Relaxed point defects in Te2MoSGa (R3m)

Each is one defect in a periodic cell, named by the atoms that it adds and removes. Nearby atoms may have rearranged, and its site needn't be the most stable one. Unless it was free, the lattice is the bulk crystal's, which may come from another functional.

One interstitial Mo atom (Ga18Mo19S18Te36, charge +2), loosely relaxed in r2SCAN+rVV10:
91
Lattice="-5.3335 -9.238 0 5.3335 -9.238 0 1.7778 1.0264 22.0811" pbc="T T T"
Te 1.752 -15.395 0.039
Te -5.293 -9.217 0.018
Te 1.722 -9.215 0.014
Te 0.008 -6.158 0.025
Te -1.784 -3.132 0.025
Mo -0.091 -14.339 1.804
Mo 1.408 -11.492 1.804
Mo -1.782 -11.301 1.806
Mo 3.545 -10.247 1.81
Mo -3.504 -8.205 1.808
Mo -0.067 -8.197 1.807
Mo 3.545 -7.779 1.807
Mo -1.779 -5.181 1.809
Mo 1.838 -5.114 1.804
Mo 0.351 -2.255 1.806
Te 1.75 -15.392 3.58
Te 3.552 -12.372 3.593
Te -1.782 -9.25 3.636
Te 1.712 -9.216 3.602
Te 5.387 -9.219 3.603
Te 0.013 -6.156 3.593
Te -0.116 -12.37 3.749
Te 1.884 -3.137 3.744
Te 3.546 -6.055 3.768
Te 0.01 -14.366 7.115
Te -1.77 -11.282 7.118
Te 1.786 -11.285 7.109
Te -3.548 -8.205 7.106
Te 0.005 -8.205 7.107
Te 3.562 -8.207 7.111
Te -1.773 -5.13 7.105
Te 1.782 -5.129 7.116
Te 0.006 -2.048 7.108
Mo 1.787 -15.398 8.894
Mo 0.011 -12.317 8.895
Mo 3.564 -12.319 8.891
Mo -1.77 -9.234 8.893
Mo 1.784 -9.238 8.893
Mo 5.343 -9.239 8.892
Mo 0.004 -6.16 8.893
Mo 3.564 -6.161 8.895
Mo 1.783 -3.079 8.894
Te 0.006 -14.365 10.687
Te -1.772 -11.283 10.685
Te 1.786 -11.284 10.686
Te -3.551 -8.206 10.686
Te 0.006 -8.205 10.686
Te 3.562 -8.207 10.685
Te -1.772 -5.125 10.685
Te 1.782 -5.127 10.685
Te 0.004 -2.047 10.685
S 1.785 -15.397 14.114
S 0.005 -12.316 14.116
S 3.563 -12.318 14.114
S -1.773 -9.235 14.115
S 1.782 -9.234 14.114
S 5.338 -9.238 14.116
S 0.004 -6.157 14.117
S 3.557 -6.159 14.113
S 1.78 -3.08 14.114
Ga 0.005 -14.373 15.189
Ga -1.776 -11.29 15.19
Ga 1.786 -11.289 15.19
Ga -3.551 -8.212 15.195
Ga 0.005 -8.211 15.196
Ga 3.561 -8.211 15.195
Ga -1.773 -5.132 15.197
Ga 1.782 -5.132 15.196
Ga 0.005 -2.053 15.197
Ga -0.002 -14.381 17.622
Ga -1.786 -11.292 17.623
Ga 1.783 -11.291 17.623
Ga -3.56 -8.216 17.633
Ga -0.002 -8.213 17.634
Ga 3.557 -8.216 17.632
Ga -1.778 -5.135 17.635
Ga 1.775 -5.136 17.634
Ga -0.002 -2.054 17.635
S 1.775 -15.398 18.727
S -0.001 -12.32 18.696
S 3.554 -12.318 18.73
S -1.78 -9.24 18.726
S 1.777 -9.24 18.725
S 5.332 -9.239 18.735
S -0.002 -6.159 18.736
S 3.555 -6.161 18.726
S 1.777 -3.08 18.73
Te -0.01 -14.271 21.929
Te 1.661 -11.344 21.948
Te -1.675 -11.349 21.953
Te -0.007 -8.223 22.069

One interstitial Mo atom (Ga18Mo19S18Te36, charge -2), loosely relaxed in r2SCAN+rVV10:
91
Lattice="-5.3335 -9.238 0 5.3335 -9.238 0 1.7778 1.0264 22.0811" pbc="T T T"
Te -0.004 -12.319 0.009
Te -5.328 -9.232 0.025
Te -1.781 -9.227 0.024
Te 1.765 -9.232 0.027
Te -3.553 -6.163 0.021
Te -0.01 -6.163 0.021
Te 3.554 -6.157 0.008
Te -1.783 -3.091 0.025
Te 1.777 -3.081 0.009
Mo -0.006 -14.365 1.804
Mo -1.78 -11.286 1.803
Mo 1.771 -11.285 1.806
Mo -3.56 -8.206 1.822
Mo -0.006 -8.205 1.822
Mo 3.552 -8.204 1.807
Mo -1.782 -5.131 1.82
Mo 1.776 -5.129 1.804
Mo -0.003 -2.047 1.805
Te 1.771 -15.396 3.605
Te -0.003 -12.318 3.593
Te 3.553 -12.315 3.596
Te -1.782 -9.245 3.606
Te 1.778 -9.24 3.599
Te 5.327 -9.241 3.6
Te 0.002 -6.156 3.606
Te 3.554 -6.158 3.595
Te 1.777 -3.08 3.592
Te 0.003 -14.362 7.136
Te -1.774 -11.285 7.139
Te 1.781 -11.285 7.137
Te -3.552 -8.207 7.142
Te 0.003 -8.207 7.134
Te 3.559 -8.206 7.142
Te -1.776 -5.127 7.135
Te 1.783 -5.125 7.137
Te 0.004 -2.047 7.139
Mo 1.78 -15.393 8.926
Mo 0.004 -12.318 8.928
Mo 3.559 -12.319 8.927
Mo -1.769 -9.239 8.928
Mo 1.777 -9.238 8.928
Mo 5.338 -9.24 8.934
Mo 0.004 -6.161 8.922
Mo 3.563 -6.153 8.928
Mo 1.783 -3.079 8.928
Te 0.005 -14.362 10.729
Te -1.773 -11.286 10.727
Te 1.779 -11.287 10.727
Te -3.545 -8.202 10.718
Te 0.003 -8.2 10.723
Te 3.552 -8.201 10.717
Te -1.774 -5.129 10.723
Te 1.778 -5.128 10.722
Te 0.002 -2.055 10.721
S 5.331 -9.229 13.728
S 1.801 -15.375 14.022
S 3.537 -12.353 14.036
S -1.736 -9.244 14.012
S 1.729 -9.239 14.005
S 3.527 -6.128 14.01
S 1.801 -3.117 14.03
S 0.007 -12.333 14.207
S -0.004 -6.161 14.179
Ga 3.558 -8.229 15.043
Ga 0.007 -2.023 15.049
Ga -3.568 -8.243 15.052
Ga -0.003 -14.48 15.194
Ga -1.839 -11.254 15.194
Ga 1.85 -11.243 15.198
Ga -0.003 -8.264 15.185
Ga -1.823 -5.116 15.188
Ga 1.818 -5.117 15.185
Mo 5.318 -9.225 16.422
Ga -0.007 -14.487 17.624
Ga -1.844 -11.259 17.624
Ga 1.836 -11.255 17.628
Ga -0.004 -8.266 17.632
Ga -1.826 -5.119 17.631
Ga 1.815 -5.121 17.63
Ga -3.572 -8.249 17.785
Ga 3.55 -8.245 17.788
Ga -0.005 -2.029 17.777
S -0.004 -12.344 18.618
S -0.006 -6.163 18.639
S 1.8 -15.379 18.798
S 3.528 -12.358 18.789
S 1.717 -9.251 18.819
S -1.733 -9.25 18.807
S 3.522 -6.139 18.804
S 1.795 -3.12 18.785
S 5.327 -9.236 19.11

One interstitial Mo atom (Ga18Mo19S18Te36, charge -4), loosely relaxed in r2SCAN+rVV10:
91
Lattice="-5.3335 -9.238 0 5.3335 -9.238 0 1.7778 1.0264 22.0811" pbc="T T T"
Te -0.005 -6.16 0.041
Te -1.776 -3.089 0.034
Te 1.775 -3.086 0.038
Te 1.766 -15.416 0.072
Te 0.003 -12.384 0.091
Te -1.816 -9.217 0.086
Te 1.812 -9.224 0.086
Te 5.334 -9.225 0.074
Te 3.58 -6.185 0.082
Mo -1.776 -11.292 1.839
Mo 1.776 -11.297 1.842
Mo -0.001 -8.214 1.843
Mo -1.784 -5.132 1.843
Mo 1.781 -5.135 1.836
Mo -0.001 -2.055 1.838
Mo 0.01 -14.4 1.906
Mo -3.58 -8.204 1.909
Mo 3.574 -8.219 1.906
Te 0.001 -12.32 3.643
Te 3.559 -12.326 3.628
Te -1.77 -9.252 3.643
Te 1.768 -9.255 3.646
Te 0.002 -6.16 3.627
Te 1.778 -3.091 3.622
Te 1.801 -15.398 3.684
Te 5.334 -9.268 3.681
Te 3.541 -6.163 3.671
Te 0.042 -14.4 7.148
Te -1.734 -11.327 7.144
Te 1.826 -11.319 7.147
Te -3.509 -8.252 7.141
Te 3.601 -8.237 7.144
Te -1.728 -5.162 7.141
Te 1.822 -5.156 7.135
Te 0.044 -8.237 7.153
Te 0.046 -2.089 7.158
Mo 1.834 -15.442 8.917
Mo 3.6 -12.358 8.936
Mo 0.048 -12.343 8.93
Mo -1.73 -9.289 8.93
Mo 1.83 -9.265 8.935
Mo 5.377 -9.274 8.931
Mo 0.066 -6.18 8.93
Mo 3.582 -6.188 8.927
Mo 1.834 -3.128 8.936
Te 0.053 -14.407 10.706
Te -1.729 -11.326 10.73
Te 1.825 -11.321 10.719
Te -3.499 -8.237 10.714
Te 0.042 -8.234 10.712
Te 3.609 -8.229 10.716
Te -1.729 -5.175 10.723
Te 1.827 -5.162 10.74
Te 0.052 -2.088 10.717
S 1.881 -9.283 13.684
S 3.687 -12.44 13.847
S 5.516 -9.262 13.804
S 3.67 -6.143 13.941
S 0.046 -12.402 13.97
S -1.741 -9.283 13.97
S 0.067 -6.177 13.984
S 1.842 -15.418 14.134
S 1.916 -3.164 14.11
Ga 1.921 -11.387 14.938
Ga 3.744 -8.274 14.925
Ga 0.084 -8.285 15.008
Ga -3.509 -8.302 15.115
Ga -1.652 -5.126 15.117
Ga 0.105 -2.081 15.074
Ga 0.019 -14.379 15.157
Ga -1.618 -11.294 15.191
Ga 1.881 -5.291 15.19
Mo 1.961 -9.308 16.269
Ga 4.193 -10.588 17.017
Ga -0.02 -14.361 17.622
Ga -1.827 -11.321 17.631
Ga -3.601 -8.276 17.57
Ga 1.795 -5.095 17.633
Ga -1.714 -5.048 17.562
Ga 0.315 -8.398 17.913
Ga 1.643 -11.002 18.082
Ga 3.221 -8.231 18.14
S 1.628 -3.011 18.444
S 1.82 -15.394 18.567
S 3.577 -12.276 18.653
S -1.797 -9.237 18.676
S 5.319 -9.226 18.692
S 0.002 -6.154 18.679
S -0.095 -12.363 18.805
S 3.562 -6.036 18.837
S 1.74 -9.203 19.829

One interstitial Mo atom (Ga18Mo19S18Te36, charge +1, atomic moments summing to 0.9 μB), loosely relaxed in r2SCAN+rVV10:
91
Lattice="-5.3335 -9.238 0 5.3335 -9.238 0 1.7778 1.0264 22.0811" pbc="T T T"
Te 1.756 -15.398 0.029
Te -1.784 -9.28 0.008
Te -5.297 -9.209 0.019
Te 1.724 -9.209 0.015
Te 0.013 -6.159 0.024
Te -1.784 -3.131 0.04
Mo -0.081 -14.32 1.799
Mo 1.401 -11.477 1.801
Mo -1.785 -11.377 1.801
Mo 3.541 -10.23 1.801
Mo -3.507 -8.206 1.803
Mo -0.064 -8.201 1.803
Mo 3.543 -7.762 1.807
Mo -1.781 -5.189 1.804
Mo 1.843 -5.08 1.8
Mo 0.352 -2.239 1.801
Te 1.753 -15.394 3.579
Te 3.55 -12.37 3.566
Te -1.784 -9.28 3.605
Te 1.717 -9.208 3.592
Te 5.38 -9.208 3.588
Te 0.018 -6.154 3.583
Te -0.107 -12.375 3.746
Te 1.871 -3.135 3.742
Te 3.549 -6.028 3.756
Te 0.012 -14.367 7.126
Te -1.769 -11.282 7.127
Te 1.787 -11.285 7.119
Te -3.546 -8.204 7.116
Te 0.006 -8.205 7.116
Te 3.563 -8.205 7.12
Te -1.77 -5.128 7.114
Te 1.783 -5.128 7.126
Te 0.008 -2.047 7.118
Mo 1.79 -15.398 8.906
Mo 0.011 -12.317 8.907
Mo 3.565 -12.318 8.904
Mo -1.769 -9.235 8.906
Mo 1.785 -9.237 8.904
Mo 5.344 -9.238 8.903
Mo 0.006 -6.159 8.906
Mo 3.565 -6.159 8.908
Mo 1.786 -3.079 8.907
Te 0.008 -14.365 10.697
Te -1.771 -11.284 10.696
Te 1.786 -11.284 10.695
Te -3.55 -8.206 10.696
Te 0.007 -8.205 10.696
Te 3.562 -8.208 10.694
Te -1.771 -5.125 10.696
Te 1.783 -5.127 10.696
Te 0.006 -2.046 10.694
S 1.783 -15.398 14.11
S 0.004 -12.317 14.114
S 3.561 -12.318 14.11
S -1.775 -9.236 14.111
S 1.781 -9.235 14.111
S 5.337 -9.238 14.112
S 0.003 -6.159 14.114
S 3.556 -6.16 14.11
S 1.778 -3.08 14.11
Ga 0.003 -14.375 15.188
Ga -1.778 -11.291 15.19
Ga 1.786 -11.29 15.189
Ga -3.552 -8.213 15.195
Ga 0.003 -8.213 15.195
Ga 3.56 -8.212 15.195
Ga -1.774 -5.133 15.196
Ga 1.781 -5.133 15.195
Ga 0.004 -2.054 15.196
Ga -0.002 -14.382 17.618
Ga -1.787 -11.293 17.62
Ga 1.783 -11.293 17.62
Ga -3.561 -8.217 17.63
Ga -0.002 -8.214 17.631
Ga 3.555 -8.217 17.63
Ga -1.779 -5.137 17.631
Ga 1.773 -5.137 17.631
Ga -0.002 -2.055 17.632
S 1.775 -15.399 18.717
S -0.002 -12.321 18.686
S 3.553 -12.32 18.72
S -1.781 -9.241 18.716
S 1.776 -9.241 18.716
S 5.331 -9.24 18.726
S -0.002 -6.162 18.725
S 3.554 -6.162 18.716
S 1.775 -3.082 18.72
Te -0.007 -14.25 21.934
Te 1.67 -11.351 21.941
Te -1.685 -11.348 21.945

One interstitial Mo atom (Ga18Mo19S18Te36, charge -1, atomic moments summing to 0.7 μB), loosely relaxed in r2SCAN+rVV10:
91
Lattice="-5.3335 -9.238 0 5.3335 -9.238 0 1.7778 1.0264 22.0811" pbc="T T T"
Te -0.003 -12.321 0.027
Te -5.325 -9.231 0.048
Te -1.78 -9.226 0.044
Te 1.765 -9.232 0.049
Te -3.552 -6.161 0.038
Te -0.009 -6.161 0.039
Te 3.553 -6.161 0.026
Te -1.78 -3.09 0.041
Te 1.776 -3.083 0.027
Mo -0.004 -14.367 1.818
Mo -1.782 -11.285 1.816
Mo 1.772 -11.287 1.822
Mo -3.556 -8.203 1.836
Mo -0.006 -8.203 1.837
Mo 3.551 -8.206 1.824
Mo -1.781 -5.129 1.833
Mo 1.774 -5.128 1.818
Mo -0.003 -2.049 1.821
Te 1.772 -15.394 3.618
Te -0.006 -12.319 3.607
Te 3.552 -12.315 3.613
Te -1.781 -9.244 3.618
Te 1.777 -9.241 3.616
Te 5.329 -9.241 3.615
Te 0.001 -6.155 3.62
Te 3.552 -6.158 3.609
Te 1.776 -3.081 3.606
Te 0.004 -14.362 7.124
Te -1.773 -11.285 7.123
Te 1.78 -11.285 7.123
Te -3.552 -8.205 7.124
Te 0.003 -8.204 7.12
Te 3.559 -8.204 7.125
Te -1.775 -5.124 7.121
Te 1.783 -5.124 7.121
Te 0.004 -2.046 7.125
Mo 1.783 -15.392 8.911
Mo 0.004 -12.316 8.914
Mo 3.559 -12.316 8.912
Mo -1.77 -9.237 8.911
Mo 1.779 -9.237 8.911
Mo 5.338 -9.236 8.917
Mo 0.004 -6.154 8.908
Mo 3.56 -6.153 8.912
Mo 1.784 -3.079 8.912
Te 0.003 -14.362 10.708
Te -1.775 -11.284 10.707
Te 1.78 -11.284 10.707
Te -3.545 -8.199 10.697
Te 0.002 -8.197 10.7
Te 3.55 -8.199 10.696
Te -1.773 -5.124 10.704
Te 1.778 -5.124 10.704
Te 0.002 -2.052 10.7
S 5.331 -9.205 13.715
S 1.813 -15.38 14.042
S -1.71 -9.278 13.997
S 1.701 -9.274 13.994
S 3.515 -6.137 14.032
S 3.552 -12.34 14.08
S 1.779 -3.103 14.07
S -0.001 -12.364 14.194
S -0.003 -6.173 14.155
Ga -3.517 -8.265 14.995
Ga 3.509 -8.256 14.986
Ga 0.004 -1.953 15.06
Ga -0.003 -14.486 15.195
Ga -1.82 -11.28 15.195
Ga 1.816 -11.275 15.197
Ga -0.004 -8.259 15.185
Ga -1.797 -5.124 15.194
Ga 1.793 -5.124 15.191
Mo 5.324 -9.116 16.421
Ga -0.006 -14.487 17.628
Ga -1.822 -11.28 17.626
Ga 1.811 -11.278 17.628
Ga -0.004 -8.256 17.633
Ga -1.797 -5.126 17.628
Ga 1.788 -5.127 17.627
Ga -3.522 -8.265 17.84
Ga 3.507 -8.264 17.845
Ga -0.005 -1.957 17.769
S -0.005 -12.366 18.629
S 3.545 -12.343 18.746
S -0.005 -6.173 18.668
S 1.776 -3.104 18.746
S 1.813 -15.378 18.781
S -1.707 -9.277 18.823
S 1.695 -9.276 18.829
S 3.51 -6.141 18.785
S 5.329 -9.212 19.123

One interstitial Mo atom (Ga18Mo19S18Te36, charge -3, atomic moments summing to 0.7 μB), loosely relaxed in r2SCAN+rVV10:
91
Lattice="-5.3335 -9.238 0 5.3335 -9.238 0 1.7778 1.0264 22.0811" pbc="T T T"
Te -0.003 -6.163 0.041
Te -1.775 -3.09 0.032
Te 1.776 -3.088 0.036
Te 1.765 -15.419 0.072
Te 0.007 -12.387 0.091
Te -1.817 -9.219 0.088
Te 1.816 -9.228 0.091
Te 5.334 -9.229 0.073
Te 3.581 -6.187 0.078
Mo -1.774 -11.298 1.838
Mo 1.779 -11.3 1.843
Mo 0 -8.215 1.844
Mo -1.783 -5.133 1.841
Mo 1.786 -5.137 1.836
Mo -0.002 -2.057 1.839
Mo 0.006 -14.401 1.902
Mo -3.579 -8.21 1.906
Mo 3.577 -8.216 1.904
Te 0.002 -12.323 3.641
Te 3.561 -12.328 3.628
Te -1.769 -9.257 3.639
Te 1.771 -9.257 3.643
Te 0.004 -6.16 3.622
Te 1.779 -3.092 3.622
Te 1.799 -15.403 3.675
Te 5.335 -9.272 3.676
Te 3.542 -6.164 3.669
Te 0.041 -14.395 7.136
Te -1.736 -11.32 7.143
Te 1.823 -11.319 7.146
Te -3.51 -8.242 7.137
Te 0.047 -8.24 7.143
Te 3.599 -8.24 7.145
Te -1.73 -5.159 7.139
Te 1.821 -5.157 7.144
Te 0.043 -2.083 7.148
Mo 1.825 -15.428 8.917
Mo 0.043 -12.352 8.928
Mo 3.602 -12.356 8.932
Mo -1.731 -9.272 8.926
Mo 1.826 -9.273 8.934
Mo 5.386 -9.268 8.928
Mo 0.046 -6.193 8.928
Mo 3.603 -6.187 8.926
Mo 1.826 -3.114 8.933
Te 0.053 -14.4 10.72
Te -1.731 -11.318 10.726
Te 1.823 -11.328 10.718
Te -3.501 -8.229 10.712
Te 0.043 -8.238 10.719
Te 3.611 -8.231 10.713
Te -1.734 -5.17 10.718
Te 1.825 -5.163 10.726
Te 0.049 -2.081 10.719
S 1.865 -9.27 13.682
S 3.696 -12.443 13.839
S 5.519 -9.271 13.801
S 0.056 -12.4 13.989
S -1.754 -9.29 13.97
S 0.065 -6.169 13.987
S 3.674 -6.155 13.969
S 1.842 -15.419 14.129
S 1.92 -3.168 14.105
Ga 1.946 -11.383 14.929
Ga 3.75 -8.298 14.919
Ga 0.057 -8.27 14.978
Ga -3.513 -8.297 15.12
Ga -1.661 -5.127 15.122
Ga 0.104 -2.085 15.066
Ga 0.03 -14.383 15.171
Ga -1.627 -11.302 15.194
Ga 1.881 -5.277 15.195
Mo 1.942 -9.3 16.261
Ga 4.198 -10.596 17.015
Ga -0.013 -14.363 17.632
Ga -1.83 -11.324 17.637
Ga -3.599 -8.273 17.574
Ga 1.795 -5.087 17.639
Ga -1.722 -5.048 17.568
Ga 0.309 -8.394 17.945
Ga 1.653 -10.994 18.103
Ga 3.222 -8.237 18.148
S 1.626 -3.007 18.451
S 1.824 -15.398 18.58
S 3.583 -12.271 18.655
S -1.796 -9.241 18.679
S 5.316 -9.233 18.684
S 0.003 -6.149 18.679
S -0.091 -12.359 18.802
S 3.56 -6.038 18.832
S 1.746 -9.205 19.829

One interstitial Te atom (Ga18Mo18S18Te37, charge +2), loosely relaxed in r2SCAN+rVV10:
91
Lattice="-5.3335 -9.238 0 5.3335 -9.238 0 1.7778 1.0264 22.0811" pbc="T T T"
Mo 0.047 -14.494 1.522
Mo 1.849 -11.281 1.532
Mo -1.833 -11.22 1.529
Mo -0.056 -8.223 1.54
Mo 3.655 -8.19 1.532
Mo -1.786 -5.118 1.543
Mo 0.029 -2.062 1.529
Mo -3.5 -8.215 1.565
Mo 1.844 -5.125 1.568
Te -0.054 -12.4 3.129
Te 1.824 -9.122 3.22
Te 3.617 -12.325 3.314
Te 0.006 -6.149 3.322
Te 1.778 -3.074 3.349
Te 1.817 -15.429 3.37
Te 5.389 -9.253 3.355
Te -1.771 -9.239 3.396
Te 3.593 -6.176 3.365
Te 1.244 -11.065 5.328
Te -0.024 -14.348 7.322
Te -1.797 -11.313 7.329
Te 0.003 -8.197 7.332
Te 3.516 -8.214 7.317
Te -1.789 -5.119 7.316
Te -0.013 -2.065 7.313
Te -3.573 -8.222 7.45
Te 1.759 -5.121 7.454
Te 1.758 -11.305 7.96
Mo 1.759 -15.282 9.139
Mo -1.675 -9.31 9.143
Mo 5.193 -9.31 9.144
Mo 3.642 -6.223 9.142
Mo 3.748 -12.433 9.239
Mo 1.761 -9.021 9.245
Mo -0.125 -6.209 9.151
Mo 1.752 -2.957 9.161
Mo -0.225 -12.439 9.262
Te -3.576 -8.22 10.817
Te 1.761 -5.13 10.838
Te 1.763 -11.29 10.948
Te -0.02 -14.433 11.025
Te -1.849 -11.261 11.032
Te -0.057 -8.177 11.017
Te 3.572 -8.179 11.02
Te -1.805 -5.181 11.022
Te 0.027 -2.025 11.032
S 1.787 -15.398 14.121
S 0.011 -12.315 14.113
S 3.564 -12.315 14.118
S -1.77 -9.234 14.12
S 1.788 -9.238 14.116
S 5.345 -9.234 14.12
S 0.013 -6.155 14.117
S 3.562 -6.155 14.121
S 1.786 -3.081 14.123
Ga 0.009 -14.368 15.195
Ga -1.767 -11.29 15.194
Ga 1.787 -11.29 15.195
Ga -3.546 -8.211 15.197
Ga 0.012 -8.209 15.193
Ga 3.566 -8.21 15.197
Ga -1.767 -5.132 15.194
Ga 1.787 -5.132 15.198
Ga 0.01 -2.05 15.197
Ga 0.004 -14.375 17.613
Ga -1.771 -11.3 17.612
Ga 1.783 -11.297 17.615
Ga -3.553 -8.218 17.613
Ga 0.009 -8.22 17.611
Ga 3.561 -8.218 17.616
Ga -1.772 -5.138 17.612
Ga 1.784 -5.138 17.614
Ga 0.004 -2.057 17.616
S 1.783 -15.401 18.687
S 0.007 -12.321 18.693
S 3.56 -12.322 18.692
S -1.771 -9.243 18.685
S 1.785 -9.244 18.694
S 5.339 -9.24 18.695
S 0.007 -6.163 18.687
S 3.562 -6.162 18.692
S 1.783 -3.083 18.689
Te 0.023 -14.385 21.808
Te -1.765 -11.306 21.828
Te -3.491 -8.218 21.832
Te 0.01 -8.207 21.794
Te -1.728 -5.174 21.814
Te 0.027 -2.058 21.821
Te 1.793 -11.317 21.88
Te 3.589 -8.193 21.855
Te 1.808 -5.123 21.87

One interstitial Te atom (Ga18Mo18S18Te37, charge -2), relaxed in r2SCAN+rVV10:
91
Lattice="-5.3335 -9.238 0 5.3335 -9.238 0 1.7778 1.0264 22.0811" pbc="T T T"
Te 1.769 -15.405 0.38
Te -0.039 -12.327 0.445
Te -1.785 -9.233 0.38
Te 5.327 -9.232 0.375
Te -0.01 -6.149 0.362
Te 3.549 -6.149 0.362
Te -1.756 -3.089 0.444
Te 1.77 -3.058 0.375
Te 1.769 -9.196 0.461
Mo -0.019 -14.378 2.19
Mo -1.81 -11.281 2.202
Mo 1.767 -11.285 2.216
Mo -3.565 -8.213 2.177
Mo -0.033 -8.169 2.194
Mo 3.573 -8.174 2.19
Mo -1.775 -5.139 2.19
Mo 1.768 -5.117 2.156
Mo 0.012 -2.042 2.2
Te 1.771 -15.407 3.956
Te -0.019 -12.323 3.972
Te 3.558 -12.321 3.97
Te -1.791 -9.229 3.967
Te 1.772 -9.209 3.961
Te 5.333 -9.228 3.966
Te 0.001 -6.139 3.965
Te 3.539 -6.141 3.964
Te 1.769 -3.078 3.97
Te 0.001 -14.37 7.186
Te -1.777 -11.29 7.184
Te 1.782 -11.286 7.19
Te -3.554 -8.21 7.191
Te 0.003 -8.21 7.19
Te 3.557 -8.21 7.189
Te -1.775 -5.131 7.192
Te 1.781 -5.131 7.191
Te 0.001 -2.05 7.19
Mo 1.778 -15.397 8.972
Mo 0.004 -12.318 8.967
Mo 3.559 -12.316 8.974
Mo -1.774 -9.243 8.97
Mo 1.783 -9.24 8.974
Mo 5.336 -9.24 8.974
Mo 0.007 -6.159 8.975
Mo 3.561 -6.16 8.971
Mo 1.781 -3.08 8.97
Te 0 -14.361 10.748
Te -1.774 -11.293 10.748
Te -3.552 -8.208 10.746
Te 0.003 -8.209 10.747
Te -1.775 -5.127 10.746
Te 1.779 -11.287 10.754
Te 3.559 -8.205 10.755
Te 1.787 -5.124 10.75
Te 0.004 -2.049 10.754
S 1.728 -15.37 13.735
S -1.774 -9.3 13.743
S 0.054 -6.13 13.732
S 3.554 -12.328 13.844
S 1.775 -9.24 13.842
S 5.34 -9.239 13.842
S -0.019 -12.333 13.866
S 3.557 -6.148 13.864
S 1.796 -3.092 13.865
Ga -3.486 -8.175 14.83
Ga -0.062 -8.172 14.83
Ga -1.776 -5.22 14.833
Ga 1.771 -11.301 14.912
Ga 3.557 -8.215 14.917
Ga 1.77 -5.143 14.949
Ga 0.003 -2.062 14.91
Ga 0.012 -14.384 14.951
Ga -1.778 -11.283 14.957
Ga -3.495 -8.174 17.221
Ga -0.071 -8.171 17.219
Ga -1.781 -5.194 17.223
Ga 1.752 -11.312 17.311
Ga 3.554 -8.218 17.319
Ga 0.024 -2.077 17.309
Ga 0.012 -14.394 17.383
Ga -1.779 -11.276 17.391
Ga 1.763 -5.155 17.383
S 3.556 -12.369 18.309
S 1.694 -9.212 18.288
S 5.409 -9.219 18.293
S 1.811 -15.414 18.399
S -1.781 -9.212 18.416
S -0.034 -6.173 18.402
S 0.005 -12.327 18.454
S 3.555 -6.186 18.45
S 1.773 -3.089 18.455
Te 3.553 -10.273 20.257

One interstitial Te atom (Ga18Mo18S18Te37, charge -1, atomic moments summing to 0.9 μB), relaxed in r2SCAN+rVV10:
91
Lattice="-5.3335 -9.238 0 5.3335 -9.238 0 1.7778 1.0264 22.0811" pbc="T T T"
Te -0.015 -18.336 0.239
Te 1.723 -15.3 0.187
Te -3.578 -12.181 0.223
Te -0.017 -12.181 0.237
Te -1.791 -15.284 0.299
Te -1.827 -9.1 0.341
Te 1.701 -9.105 0.262
Te -0.051 -6.023 0.262
Te 3.555 -12.208 0.697
Mo 0.054 -14.222 2.041
Mo -1.809 -11.24 2.05
Mo 3.521 -8.161 2.047
Mo 1.74 -4.955 2.036
Mo 1.6 -11.081 2.13
Mo -3.684 -8.017 2.077
Mo 0.005 -8.038 2.08
Mo -1.929 -5.207 2.106
Mo 0.146 -1.792 2.122
Te 3.54 -12.208 3.804
Te -1.831 -9.117 3.78
Te 3.539 -6.038 3.766
Te 1.685 -15.295 3.943
Te -0.072 -12.22 3.889
Te 1.731 -9.069 3.9
Te 5.282 -9.072 3.919
Te -0.015 -6.008 3.861
Te 1.794 -2.982 3.89
Te -0.051 -14.348 7.177
Te -1.823 -11.263 7.177
Te 1.735 -11.268 7.17
Te -3.598 -8.192 7.18
Te -0.05 -8.191 7.17
Te 3.509 -8.184 7.182
Te -1.823 -5.108 7.173
Te 1.738 -5.112 7.175
Te -0.045 -2.031 7.173
Mo 1.734 -15.378 8.961
Mo -0.043 -12.299 8.959
Mo 3.513 -12.3 8.961
Mo -1.819 -9.22 8.967
Mo 1.731 -9.222 8.96
Mo 5.29 -9.226 8.963
Mo -0.043 -6.146 8.956
Mo 3.513 -6.141 8.97
Mo 1.734 -3.062 8.962
Te -0.043 -14.345 10.742
Te -1.823 -11.274 10.741
Te 1.733 -11.273 10.739
Te -3.603 -8.19 10.743
Te -0.044 -8.189 10.742
Te 3.51 -8.195 10.742
Te -1.82 -5.114 10.737
Te 1.727 -5.113 10.741
Te -0.046 -2.033 10.745
S 3.58 -6.22 13.85
S 1.766 -15.459 13.85
S 3.529 -12.443 13.889
S -1.733 -9.366 13.862
S 1.744 -9.36 13.863
S 0.006 -6.279 13.941
S 1.821 -3.208 13.887
S 0.009 -12.425 13.984
S 5.341 -9.338 14.012
Ga -3.463 -8.267 14.909
Ga 3.479 -8.265 14.907
Ga 0.011 -2.243 14.947
Ga 0.007 -14.498 15.03
Ga -1.786 -11.384 15.018
Ga 1.803 -11.378 15.018
Ga 0.004 -8.342 15.027
Ga -1.794 -5.257 14.993
Ga 1.809 -5.26 14.995
Ga -3.352 -8.198 17.302
Ga 3.368 -8.194 17.299
Ga 0.014 -2.324 17.35
Ga -1.807 -5.266 17.422
Ga 1.818 -5.265 17.425
Ga 0.011 -14.51 17.477
Ga -1.782 -11.397 17.451
Ga 1.811 -11.4 17.451
Ga 0.01 -8.359 17.475
S 5.339 -9.263 17.806
S 3.562 -12.473 18.506
S 0.013 -12.422 18.518
S 0.007 -6.273 18.491
S 1.798 -3.232 18.506
S 1.79 -15.522 18.572
S -1.799 -9.35 18.562
S 1.817 -9.349 18.56
S 3.561 -6.281 18.571
Te 5.308 -10.219 20.27
